Relaxed structures: Be3Ti on amorphous Al2O3

The learned potential PET-MAD made the oxide and the electrode by melting and quenching. DFT then relaxed the atoms toward forces of 0.1 eV/Å.

A periodic stack of oxide and electrode (Al58Be86O87Ti29), relaxed in r2SCAN:
260
Lattice="10.5 0 0 0 10.5 0 0 0 27.3852" pbc="T T T"
O 7.998 3.207 0.152
O 8.216 0.511 0.324
O 5.289 3.371 0.435
Al 4.975 5.231 0.406
Al 7.746 7.062 0.395
O 3.287 5.436 0.987
O 0.569 6.576 1.042
O 3.759 8.687 1.015
O 4.574 0.833 1.057
Al 2.087 7.741 1.071
Al 2.918 10.35 1.242
Al 0.784 2.269 1.316
O 1.35 3.894 1.272
Al 6.752 3.419 1.413
O 6.904 8.38 1.439
Al 5.229 8.36 1.923
O 1.5 9.371 1.865
Al 8.41 0.897 2.027
O 2.196 1.401 2.028
O 6.304 5.003 2.038
O 8.465 6.689 2.021
Al 2.087 5.157 2.342
O 6.935 1.911 2.352
O 9.946 1.796 2.46
Al 10.129 6.456 2.528
Al 5.472 0.893 2.574
O 2.317 6.949 2.736
Al 8.201 8.384 2.876
O 4.898 7.031 3.07
O 5.316 9.727 3.064
O 8.249 10.128 3.128
O 10.002 8.031 3.336
Al 2.869 2.318 3.408
O 3.136 4.058 3.36
O 0.516 5.218 3.472
Al 0.867 9.106 3.529
Al 6.445 6.106 3.587
O 4.462 1.668 3.755
Al 3.389 7.357 4.131
Al 10.461 1.57 4.167
O 7.088 7.853 4.171
O 2.256 8.769 4.543
O 1.574 2.127 4.585
O 7.923 5.469 4.584
Al 5.926 9.095 4.644
O 0.107 10.358 4.611
Al 3.87 4.526 4.934
O 5.519 5.069 4.868
Al 1.014 5.364 5.159
O 2.754 5.897 5.164
O 9.198 2.195 5.25
O 6.222 0.195 5.36
O 4.525 8.329 5.353
O 6.503 2.601 5.54
Al 6.982 4.281 5.536
Al 4.908 1.566 5.551
Al 7.631 1.246 5.702
O 3.742 3.015 5.819
O 10.47 6.569 5.9
Al 3.178 9.27 6.006
O 3.436 0.522 6.08
Al 8.65 6.266 6.181
Al 2.319 1.987 6.4
O 0.781 4.04 6.358
Al 10.239 10.323 6.362
O 8.396 4.337 6.694
O 8.595 0.276 6.779
Al 9.773 3.091 6.797
O 0.755 1.16 6.925
O 2.385 8.208 7.151
Al 0.771 7.411 7.303
O 10.352 8.914 7.313
Be 8.269 0.445 8.31
Be 8.276 4.462 8.319
Ti 1.209 4.28 8.398
Be 6.096 0.436 8.452
Be 0.72 1.621 8.468
Be 5.141 2.375 8.518
Ti 7.308 7.16 8.623
Be 2.908 7.963 8.609
Be 4.03 4.306 8.798
Be 2.896 2.416 9.031
Be 9.623 6.231 8.988
Be 4.894 6.535 9.076
Be 9.648 2.928 9.215
Ti 9.815 8.751 9.216
Be 6.188 4.595 9.341
Be 4.977 9.05 9.252
Be 1.064 6.598 9.427
Be 2.887 5.821 9.459
Be 4.8 0.753 9.995
Ti 7.323 2.261 9.956
Be 3.029 9.828 9.956
Be 0.984 0.141 10.189
Be 9.512 0.837 10.17
Ti 7.288 9.789 10.301
Be 0.971 2.543 10.36
Be 4.766 3.034 10.422
Be 1.473 8.407 10.439
Be 2.701 3.947 10.625
Be 5.734 7.811 10.641
Ti 8.633 4.86 10.701
Be 3.57 7.582 10.655
Be 4.51 5.357 10.77
Be 8.384 7.392 10.759
Be 0.686 4.862 10.896
Be 6.588 6.092 10.987
Be 10.453 6.965 11.131
Ti 2.959 1.534 11.435
Be 9.612 2.752 11.507
Be 6.31 4.109 11.467
Be 2.52 5.73 11.803
Be 1.929 9.879 11.762
Ti 4.593 9.537 11.947
Ti 9.756 9.204 11.951
Be 8.438 1.036 12.142
Be 0.354 1.056 12.15
Ti 5.653 1.547 12.311
Be 7.015 7.898 12.268
Be 7.752 3.078 12.662
Be 7.433 9.869 12.748
Ti 4.25 3.919 12.787
Be 9.139 6.726 12.753
Ti 1.411 3.46 12.904
Ti 4.791 6.818 12.917
Be 0.662 5.963 13.111
Ti 2.292 7.93 13.071
Be 9.519 4.381 13.171
Ti 7.139 5.577 13.421
Be 0.891 9.828 13.487
Be 2.884 10.384 13.534
Be 3.355 1.917 13.673
Be 9.605 2.12 13.754
Be 5.985 8.95 13.805
Be 2.782 5.586 14.001
Be 1.271 1.262 14.115
Be 10.498 7.981 14.214
Be 6.244 3.524 14.324
Be 4.718 0.271 14.392
Ti 7.13 1.049 14.531
Be 4.106 8.822 14.511
Ti 8.04 8.028 14.621
Be 8.21 3.59 14.812
Ti 9.56 10.262 14.867
Be 4.863 2.269 15.05
Be 3.082 3.674 14.954
Be 1.155 4.827 14.961
Be 4.804 5.157 15.105
Ti 9.363 5.856 15.215
Be 5.736 7.224 15.3
Be 10.248 3.433 15.436
Be 1.43 6.824 15.429
Be 3.568 7.042 15.355
Be 2.849 1.59 15.6
Ti 1.93 9.595 15.661
Be 6.231 9.386 15.795
Be 0.582 1.389 16.143
Be 8.901 1.888 16.088
Be 6.901 5.241 16.099
Be 2.773 5.317 16.388
Be 6.666 2.714 16.451
Be 1.683 3.271 16.567
Be 4.314 8.576 16.615
Ti 10.263 8.085 16.844
Be 8.208 9.389 16.77
Ti 4.655 0.478 16.919
Be 8.648 3.966 16.912
Be 0.409 5.087 16.911
Be 7.277 7.419 16.927
Be 7.226 0.648 17.005
Ti 4.33 3.45 17.239
Be 2.583 7.489 17.272
Be 2.201 1.142 17.48
Be 10.329 2.732 17.55
Ti 4.966 6.324 17.626
Be 6.178 9.055 17.846
Be 2.692 9.547 17.905
Be 8.208 2.193 18.116
Ti 9.914 0.24 18.175
Ti 8.758 6.062 18.279
Be 5.978 1.888 18.437
Be 8.414 8.544 18.624
Ti 6.742 4.291 18.7
Be 4.341 8.535 18.707
Be 3.817 0.546 19.117
Ti 7.367 0.19 19.398
Ti 6.519 7.481 19.7
O 0.107 0.49 20.142
O 9.326 5.853 20.066
O 3.003 0.697 20.421
O 7.332 3.896 20.607
Al 10.322 7.312 20.581
Al 1.551 10.122 20.634
O 1.349 8.372 20.694
O 7.944 1.203 21.003
Al 9.662 1.607 21.108
Al 8.845 4.556 21.127
Al 6.581 2.379 21.158
O 10.188 3.337 21.186
O 4.892 2.921 21.299
O 0.995 6.041 21.389
Al 3.459 1.915 21.559
O 6.5 7.549 21.656
O 2.548 3.404 21.814
Al 2.38 7.289 21.8
Al 1.071 4.319 21.865
O 3.622 5.981 21.965
O 3.855 8.435 22.12
Al 4.246 4.339 22.214
O 9.539 7.638 22.211
O 1.689 10.469 22.456
Al 5.002 7.031 22.61
Al 7.887 8.12 22.705
O 8.761 5.101 22.758
O 5.772 5.252 22.79
O 9.657 1.154 22.877
O 4.068 0.944 22.953
Al 3.304 9.821 23.019
O 6.668 1.991 23.1
O 7.54 9.705 23.166
Al 0.112 6.595 23.365
O 1.635 7.62 23.39
Al 7.973 0.802 23.497
O 0.689 4.789 23.527
Al 7.327 5.43 23.586
Al 0.622 0.662 23.684
O 4.346 3.599 23.904
Al 5.095 1.999 23.969
O 7.486 7.106 24.122
O 5.004 6.889 24.492
O 1.184 2.119 24.594
O 3.232 9.324 24.676
Al 5.011 5.054 24.786
Al 0.472 3.749 24.906
O 10.427 7.198 25.028
Al 1.471 8.413 25.041
O 6.83 4.628 25.114
O 0.784 10.162 25.109
O 8.132 0.785 25.309
O 9.337 3.309 25.442
Al 6.383 7.597 25.528
O 4.864 1.29 25.605
Al 4.217 10.057 25.896
O 5.819 9.333 25.971
Al 1.539 1.158 26.113
Al 8.209 4.432 26.243
O 1.072 4.859 26.159
O 4.061 4.883 26.214
O 7.96 8.271 26.448
Al 7.522 9.95 26.415
Al 8.913 1.851 26.575
Al 0.228 6.44 26.619
O 1.731 7.722 26.668
O 2.679 2.599 26.794
O 2.778 0.102 26.862
O 8.926 5.866 26.895
Al 4.323 2.068 27.143
Al 2.491 4.374 27.099
O 6.145 6.459 27.068
O 0.151 1.626 27.173

A periodic stack of oxide and electrode (Al58Be86O87Ti29), relaxed in r2SCAN:
260
Lattice="10.5 0 0 0 10.5 0 0 0 27.3239" pbc="T T T"
O 10.004 10.158 0.006
O 7.504 8.503 0.051
Al 9.939 3.417 0.426
O 1.909 6.241 0.487
O 6.858 5.893 0.604
Al 0.223 6.478 0.791
O 1.205 3.248 1.142
O 4.274 1.631 1.222
O 9.092 1.974 1.206
O 6.514 3.265 1.248
O 4 4.526 1.171
O 9.909 5.005 1.432
O 6.642 0.259 1.52
O 2.385 9.654 1.534
Al 4.861 10.397 1.528
Al 9.916 0.414 1.637
Al 7.406 1.814 1.732
Al 7.245 9.062 1.755
Al 4.843 3.135 1.917
Al 2.815 5.655 1.876
O 0.236 7.8 2.017
O 5.456 8.655 1.978
Al 6.977 5.979 2.374
O 0.781 1.11 2.452
O 8.896 9.706 2.474
Al 1.768 8.426 2.624
O 3.063 7.254 2.74
O 7.752 7.54 2.662
Al 1.27 2.945 2.941
Al 2.38 0.443 2.978
O 4.161 0.039 3.216
O 7.847 4.634 3.175
O 2.049 4.797 3.239
Al 9.592 4.794 3.211
O 5.431 6.064 3.215
Al 9.362 8.021 3.245
Al 4.718 7.683 3.28
O 7.538 1.897 3.494
O 5.295 3.41 3.596
O 2.589 2.063 3.747
O 9.795 6.347 3.873
O 10.361 3.412 4.025
O 1.583 9.6 3.975
Al 7.037 3.465 4.285
Al 4.841 4.862 4.62
O 4.958 8.587 4.823
Al 4.893 10.348 4.791
O 9.811 8.513 4.942
Al 7.921 1.075 5.03
Al 2.353 5.374 4.989
O 9.672 0.777 5.214
O 3.888 6.325 5.2
Al 0.332 9.9 5.278
O 3.406 3.985 5.384
O 6.368 4.674 5.433
O 6.337 0.516 5.527
Al 2.946 2.299 5.497
Al 10.091 6.822 5.566
Al 10.064 2.534 5.849
O 8.092 2.742 5.761
O 1.182 6.255 5.801
O 3.708 0.65 5.875
O 1.319 2.215 6.146
Al 4.619 7.553 6.258
O 8.738 6.122 6.378
Al 7.125 5.494 6.772
O 1.221 9.78 6.79
O 6.072 6.93 6.981
Ti 5.321 1.25 7.42
O 3.635 8.482 7.427
Al 2.878 10.233 7.368
Be 7.813 2.901 7.474
Be 9.226 5.8 7.862
Ti 1.413 2.519 8.119
Be 0.503 9.5 8.186
Be 3.906 3.205 8.447
Be 9.23 1.222 8.514
Be 9.658 3.457 8.46
Be 0.715 5.204 8.497
Be 6.245 6.874 8.562
Be 7.737 4.568 8.773
Be 5.936 3.471 8.858
Be 0 7.231 8.899
Ti 2.789 7.209 8.865
Be 7.109 0.245 9.058
Be 3.385 1.218 9.109
Ti 4.773 9.603 9.156
Be 4.601 5.222 9.255
Be 2.571 4.504 9.522
Be 8.438 7.044 9.674
Be 5.482 1.452 9.842
Be 10.349 2.036 10.006
Be 6.804 8.473 9.98
Ti 9.252 9.546 9.999
Be 0.612 3.924 10.108
Be 9.339 5.107 10.108
Ti 7.751 2.53 10.223
Be 4.989 7.125 10.183
Be 1.144 8.366 10.209
Be 2.179 2.542 10.436
Be 1.22 6.039 10.409
Ti 1.431 0.253 10.517
Ti 6.743 5.454 10.792
Be 3.391 5.89 10.955
Be 3.823 0.673 11.127
Be 10.082 7.308 11.064
Ti 4.504 3.332 11.227
Ti 3.535 8.641 11.326
Be 9.36 1.077 11.5
Ti 6.67 0.031 11.626
Be 7.994 8.056 11.632
Be 2.104 4.262 11.729
Be 0.107 5.006 11.929
Be 8.783 6.061 11.946
Be 0.323 2.676 11.979
Be 5.964 8.069 11.969
Be 0.492 9.12 12.134
Be 4.963 6.306 12.278
Be 2.478 1.912 12.502
Be 9.017 9.87 12.671
Ti 1.648 6.9 12.803
Ti 8.426 3.826 12.857
Be 4.596 1.05 13.01
Be 5.771 4.473 12.977
Be 9.454 7.834 13.025
Be 0.4 0.687 13.11
Be 3.496 5.182 13.059
Be 8.134 1.326 13.185
Be 6.247 2.448 13.284
Be 5.119 9.445 13.394
Ti 2.596 9.782 13.441
Be 7.32 8.976 13.63
Ti 7.255 6.328 13.695
Be 9.885 5.919 13.795
Be 4.019 7.559 13.8
Ti 1.116 4.026 14.021
Be 9.803 2.298 14.321
Ti 3.854 3.174 14.303
Be 6.298 0.503 14.43
Be 1.838 1.464 14.632
Be 5.033 5.721 14.6
Ti 0.305 8.982 14.709
Be 8.589 0.034 14.916
Be 6.546 4.101 14.937
Be 2.895 5.713 15.023
Be 5.908 7.875 14.955
Be 3.978 0.68 15.066
Be 7.757 2.298 15.051
Be 2.36 7.79 15.301
Be 4.234 9.111 15.287
Ti 8.741 7.605 15.421
Be 0.75 6.241 15.464
Be 0.066 0.696 15.61
Be 5.529 2.087 15.832
Ti 9.218 4.487 15.76
Be 0.647 2.61 16.01
Be 6.953 9.39 15.989
Be 4.309 7.16 16.201
Be 1.749 4.406 16.426
Ti 2.2 10.041 16.481
Ti 4.564 4.448 16.697
Ti 6.825 6.257 16.745
Be 7.169 0.938 16.777
Be 9.178 2.019 16.824
Ti 3.027 2.145 16.918
Be 7.23 3.216 16.996
Be 2.487 6.362 17.08
Be 0.644 7.804 17.155
Ti 9.246 9.703 17.171
Ti 4.859 10.354 17.261
Be 9.205 6.628 17.638
Be 0.521 1.13 17.725
Be 0.181 3.482 17.809
Be 5.435 2.273 17.935
Be 0.637 5.665 18.081
Be 8.726 4.509 18.185
Be 4.422 6.286 18.222
Be 0.944 9.512 18.466
Ti 2.811 4.452 18.759
Be 2.416 0.571 18.853
Ti 6.22 4.487 18.933
Be 8.386 2.521 19.053
Be 10.135 8.15 19.318
Ti 2.363 7.611 19.364
Al 10.197 4.446 20.002
Be 0.806 10.462 20.183
O 8.284 1.893 20.519
O 2.929 3.735 20.537
Al 2.038 2.201 20.675
O 6.111 4.419 20.737
O 3.629 8.425 20.697
O 9.444 7.961 20.835
O 6.732 9.769 20.779
O 0.347 3.027 21.074
O 6.271 7.346 21.072
Al 5.234 8.849 21.144
Al 2.475 5.378 21.167
Al 7.766 8.317 21.178
Al 7.059 0.934 21.413
O 1.688 7.051 21.467
O 0.389 0.446 21.581
O 9.954 5.349 21.64
Al 5.625 5.785 21.606
Al 9.623 1.727 21.783
Al 10.494 7.01 21.944
O 3.936 5.956 22.085
O 5.632 1.449 22.212
O 2.669 1.633 22.417
O 8.448 0.493 22.526
Al 3.113 7.906 22.462
Al 0.149 4.184 22.823
O 1.827 4.695 22.803
Al 1.569 0.354 22.903
O 4.754 8.946 22.857
O 7.783 8.312 22.995
O 1.967 9.158 23.063
Al 4.275 1.933 23.154
O 9.935 2.646 23.316
O 6.28 5.719 23.301
O 4.442 3.687 23.668
O 0.013 7.324 23.749
Al 3.22 5.201 23.752
Al 8.328 9.829 23.809
Al 6.775 7.255 24.008
O 3.108 7.034 24.084
Al 6.062 4.194 24.212
O 7.396 3.082 24.285
O 9.88 4.821 24.429
Al 5.221 9.726 24.384
O 0.76 0.201 24.463
Al 0.854 8.833 24.466
O 6.841 10.428 24.519
O 4.312 0.795 24.642
Al 9.211 3.192 24.932
Al 9.509 6.419 25.012
O 9.425 9.142 25.017
O 5.758 8.162 25.146
Al 7.196 1.521 25.159
O 7.767 6.65 25.327
O 8.908 1.379 25.419
O 2.84 5.163 25.534
Al 0.029 0.854 25.948
O 5.756 4.535 25.94
Al 2.97 6.954 25.881
O 1.971 8.527 25.981
O 0.293 2.753 26.194
O 3.509 2.908 26.429
Al 4.509 1.406 26.494
O 6.176 1.838 26.462
O 8.602 3.889 26.628
Al 4.112 4.691 26.664
O 9.974 7.122 26.651
Al 6.294 7.207 26.683
Al 9.111 8.737 26.694
O 1.744 0.83 26.775
O 4.489 6.669 26.813
Al 1.906 2.565 26.993
Al 2.531 9.813 27.107
O 4.275 10.152 27.063
Al 6.995 4.263 27.177

A periodic stack of oxide and electrode (Al58Be86O87Ti29), relaxed in r2SCAN:
260
Lattice="10.5 0 0 0 10.5 0 0 0 27.3893" pbc="T T T"
Al 2.788 6.099 0.297
O 6.193 3.505 0.481
O 8.914 4.581 0.506
Al 0.38 0.736 0.569
O 6.234 5.972 0.633
Al 5.751 1.831 0.746
O 3.507 4.37 0.703
O 3.981 1.519 0.751
Al 2.784 2.808 0.931
O 1.696 10.056 0.864
Al 3.525 10.279 0.891
O 1.012 6.185 1.085
Al 5.651 7.653 1.111
Al 1.046 8.086 1.155
O 9.685 8.247 1.29
Al 7.273 4.717 1.408
O 3.98 7.007 1.465
Al 10.052 5.407 1.665
O 4.889 9.52 1.731
O 10.288 1.359 2.127
O 6.214 1.331 2.38
O 8.107 9.853 2.542
O 2.28 2.758 2.629
O 8.667 6.137 2.591
O 6.6 7.812 2.6
Al 8.45 7.99 2.748
O 1.869 8.257 2.798
Al 6.291 10.035 2.762
O 0.167 4.364 2.906
Al 0.55 2.682 3.066
O 7.285 4.049 3.068
Al 3.305 7.161 3.098
Al 9.221 0.502 3.329
O 2.582 5.613 3.366
Al 6.577 2.47 3.747
Al 3.126 3.977 3.689
O 4.742 3.404 4.003
O 8.263 1.79 4.086
Al 8.135 5.2 4.274
O 10.368 9.974 4.319
Al 0.977 5.466 4.444
Al 6.274 7.7 4.391
Al 1.181 8.75 4.362
O 4.361 7.612 4.487
O 8.26 7.932 4.515
O 6.114 9.557 4.451
O 0.179 2.146 4.677
O 1.952 4.073 5.09
O 9.783 5.378 5.054
O 6.645 6.044 5.058
O 1.226 7.15 5.132
O 5.963 1.619 5.303
O 2.298 9.495 5.514
Al 9.024 2.43 5.664
Al 4.696 2.783 5.684
O 7.946 3.959 5.813
O 3.162 1.967 5.936
Al 1.387 2.63 5.97
Al 3.666 8.391 5.962
Al 6.117 10.431 6.037
Al 10.369 10.403 6.134
Al 8.571 8.067 6.23
O 8.921 0.817 6.461
O 10.217 8.697 6.632
O 4.5 9.848 6.557
O 5.111 4.143 6.707
Al 6.696 5.107 6.71
Al 2.979 0.366 6.793
O 1.146 0.959 6.759
O 10.342 3.297 6.818
O 7.33 9.214 6.788
Al 9.574 5.037 6.878
O 8.355 6.498 7.025
Al 1.132 7.503 7.072
O 2.966 7.404 7.237
O 0.486 5.936 7.494
Ti 7.932 0.05 8.146
Be 4.654 4.158 8.22
Be 1.338 1.166 8.334
Be 10.275 3.098 8.447
Be 8.062 2.398 8.96
Be 6.732 4.269 9.145
Ti 8.057 6.646 9.063
Ti 5.699 1.589 9.182
Ti 3.188 6.684 9.152
Be 8.788 4.353 9.283
Be 9.753 1.232 9.353
Be 3.117 1.991 9.395
Be 2.338 4.021 9.492
Ti 0.346 5.831 9.487
Be 5.662 6.065 9.554
Be 0.784 8.348 9.595
Ti 3.063 9.77 9.582
Be 0.768 10.48 9.774
Be 0.966 2.265 10.081
Be 9.388 9.689 10.071
Be 5.095 8.132 10.218
Ti 4.665 3.81 10.531
Be 7.929 0.903 10.611
Be 9.439 2.883 10.74
Be 7.379 9.194 10.661
Be 7.305 3.061 10.773
Be 5.373 10.216 10.919
Be 3.942 1.241 11.248
Be 2.399 5.295 11.25
Be 6.838 7.148 11.162
Be 1.834 7.428 11.232
Be 1.86 0.738 11.383
Be 10.173 0.885 11.387
Ti 9.507 7.547 11.387
Be 2.496 2.982 11.516
Ti 8.263 5.194 11.488
Be 0.681 9.406 11.483
Be 5.996 1.745 11.593
Be 0.439 4.239 11.591
Ti 4.69 6.126 12.035
Be 5.665 8.58 12.248
Be 8.938 9.933 12.188
Ti 3.224 9.328 12.305
Be 6.914 0.003 12.541
Be 0.7 6.068 12.538
Be 0.588 2.39 12.558
Be 6.491 3.955 12.58
Be 7.637 8.45 12.702
Be 4.322 2.888 12.755
Ti 8.495 2.031 12.981
Be 4.92 0.573 13.079
Be 2.691 6.812 13.174
Be 1.055 8.116 13.253
Be 6.079 2.244 13.546
Ti 2.599 1.441 13.653
Ti 2.393 4.296 13.764
Ti 6.813 6.372 13.767
Ti 0.218 10.439 13.83
Be 4.561 7.927 13.918
Ti 9.682 4.733 14.02
Be 5.09 4.356 14.113
Be 8.204 9.963 14.162
Ti 9.219 7.561 14.319
Be 6.333 8.993 14.322
Be 1.128 6.385 14.586
Be 6.599 0.751 14.697
Be 4.045 6.122 14.665
Be 2.698 8.3 14.858
Be 4.453 10.045 14.888
Ti 0.044 2.484 14.987
Ti 7.41 3.364 15.167
Be 8.565 1.038 15.435
Ti 4.635 2.094 15.409
Be 0.727 8.228 15.706
Be 9.408 9.523 15.817
Be 7.148 7.605 15.916
Ti 2.192 0.247 16.005
Be 2.36 2.789 15.956
Be 1.103 4.449 16.025
Be 3.905 4.447 15.956
Be 5.806 5.742 16.02
Be 8.191 5.799 15.978
Be 10.356 6.197 16.229
Be 10.345 0.707 16.4
Ti 4.727 8.13 16.51
Ti 2.503 6.341 16.709
Ti 6.939 9.845 16.666
Be 9.537 4.186 16.775
Be 4.627 0.258 17.005
Be 6.531 1.855 17.096
Be 9 7.913 17.137
Be 2.278 8.654 17.244
Be 0.389 9.48 17.34
Be 8.751 2.117 17.35
Be 3.272 1.89 17.623
Be 4.786 3.388 17.6
Ti 7.016 4.319 17.745
Be 2.725 4.071 17.756
Be 4.599 5.576 17.805
Be 9.089 10.358 17.821
Be 0.501 7.377 17.916
Ti 0.882 2.076 18.008
Be 0.661 5.16 17.991
Be 9.126 5.932 18.056
Ti 6.706 7.136 18.404
Be 3.144 10.354 18.511
Be 3.679 7.812 18.606
Be 5.288 9.544 18.615
Be 7.234 0.481 18.737
Be 9.371 3.744 19.032
Be 7.418 2.488 19.14
Ti 5.088 1.528 19.203
Be 0.994 10.126 19.331
Be 2.399 6.036 19.424
Al 9.517 1.249 19.738
Al 5.538 4.226 19.914
O 3.163 7.41 20.03
O 10.249 2.905 20.202
O 6.497 7.297 20.402
O 0.737 9.319 20.612
O 1.873 5.268 20.725
O 5.16 2.658 20.846
Be 7.432 0.604 20.897
Al 4.777 7.155 20.884
O 8.933 0.163 21.038
O 4.577 5.347 21.029
Al 2.422 8.831 21.182
Al 0.491 6.286 21.33
O 9.475 7.27 21.309
Al 9.672 9.116 21.602
Al 7.694 7.135 21.733
Al 0.342 3.28 21.866
Al 3.179 4.585 21.916
O 4.287 8.509 21.947
O 1.591 7.477 22.111
O 6.67 0.768 22.228
O 2.088 3.122 22.256
O 10.489 4.976 22.506
O 7.874 8.739 22.463
Al 5.569 2.236 22.556
O 2.415 10.047 22.62
O 7.037 5.96 22.786
O 9.879 2.331 22.96
O 4.388 3.602 23.131
O 10.267 9.464 23.276
Al 4.1 9.679 23.301
O 4.322 1.075 23.356
O 7.022 3.087 23.405
Al 7.102 9.975 23.376
O 3.04 5.602 23.465
Al 3.067 2.333 23.581
Al 2.248 7.115 23.658
Al 1.143 10.481 23.727
Al 8.438 2.123 23.817
Al 7.015 4.795 24.021
Al 10.28 5.335 24.21
O 1.589 1.53 24.402
O 3.258 8.338 24.424
O 5.701 9.548 24.4
O 8.068 0.477 24.495
O 0.616 6.884 24.484
Al 4.025 4.729 24.679
Al 10.299 8.467 24.761
O 8.618 5.089 24.855
O 3.057 3.31 25.213
O 5.75 4.69 25.288
O 1.111 9.582 25.335
O 0.346 4.178 25.517
Al 1.451 2.793 25.634
O 8.649 2.543 25.694
O 8.998 8.237 25.8
Al 2.609 8.878 25.944
Al 8.123 0.974 26.197
Al 9.175 4.106 26.222
O 3.793 5.82 26.201
Al 5.722 9.721 26.174
O 3.993 9.75 26.622
O 6.448 0.8 26.807
Al 5.162 4.865 27.052
O 2.114 7.746 27.136
O 9.299 0.13 27.22
O 1.334 2.199 27.331
O 6.716 8.661 27.289
Al 8.612 8.863 27.325
